Relaxed point defects in NbCuS3 (Pnma)

Each is one defect in a periodic cell, named by the atoms that it adds and removes. Nearby atoms may have rearranged, and its site needn't be the most stable one. Unless it was free, the lattice is the bulk crystal's, which may come from another functional.

One Cu vacancy (Cu11Nb12S36), relaxed in r2SCAN:
59
Lattice="-9.545 -3.5123 0 -9.545 -14.0493 0 -19.0899 -7.0246 11.9219" pbc="T T T"
S -16.492 -14.926 1.238
S -10.337 -11.415 1.173
S -10.328 -7.9 1.168
S -6.922 -7.899 1.229
S -10.325 -4.387 1.163
S -6.923 -4.397 1.229
Nb -18.074 -16.653 1.643
Nb -18.078 -13.206 1.643
Nb -8.544 -6.151 1.627
S -13.523 -13.178 2.071
S -13.52 -9.659 2.082
S -13.518 -6.147 2.073
Cu -21.681 -18.442 2.513
Cu -12.152 -11.418 2.528
Cu -12.142 -7.906 2.526
Cu -16.929 -11.44 3.458
Cu -7.385 -4.371 3.458
S -18.259 -16.627 3.86
S -18.26 -13.231 3.861
S -18.282 -9.661 3.91
Nb -22.891 -16.727 4.357
Nb -13.295 -9.66 4.365
Nb -13.34 -6.11 4.359
S -11.662 -4.39 4.735
S -24.623 -18.442 4.787
S -21.24 -14.944 4.752
S -15.101 -11.415 4.798
S -15.1 -7.903 4.797
S -11.69 -7.892 4.752
S -23.072 -16.674 7.143
S -23.078 -13.171 7.136
S -13.525 -6.156 7.145
S -26.498 -20.194 7.158
S -26.498 -16.684 7.158
S -16.96 -9.657 7.175
Nb -24.856 -18.439 7.539
Nb -24.871 -14.927 7.557
Nb -15.324 -7.899 7.558
S -19.893 -14.923 8.027
S -19.888 -11.414 8.037
S -19.89 -7.902 8.035
Cu -30.804 -20.193 8.493
Cu -21.264 -13.167 8.492
Cu -21.257 -9.659 8.497
Cu -26.032 -16.69 9.375
Cu -26.035 -13.17 9.39
Cu -16.488 -6.138 9.375
S -24.651 -18.439 9.824
S -24.664 -14.93 9.84
S -24.665 -11.41 9.841
Nb -29.622 -18.437 10.311
Nb -29.634 -14.93 10.322
Nb -20.09 -7.897 10.32
S -31.268 -20.19 10.709
S -27.849 -20.192 10.727
S -31.269 -16.684 10.709
S -27.848 -16.684 10.728
S -27.849 -13.17 10.748
S -21.725 -9.657 10.712
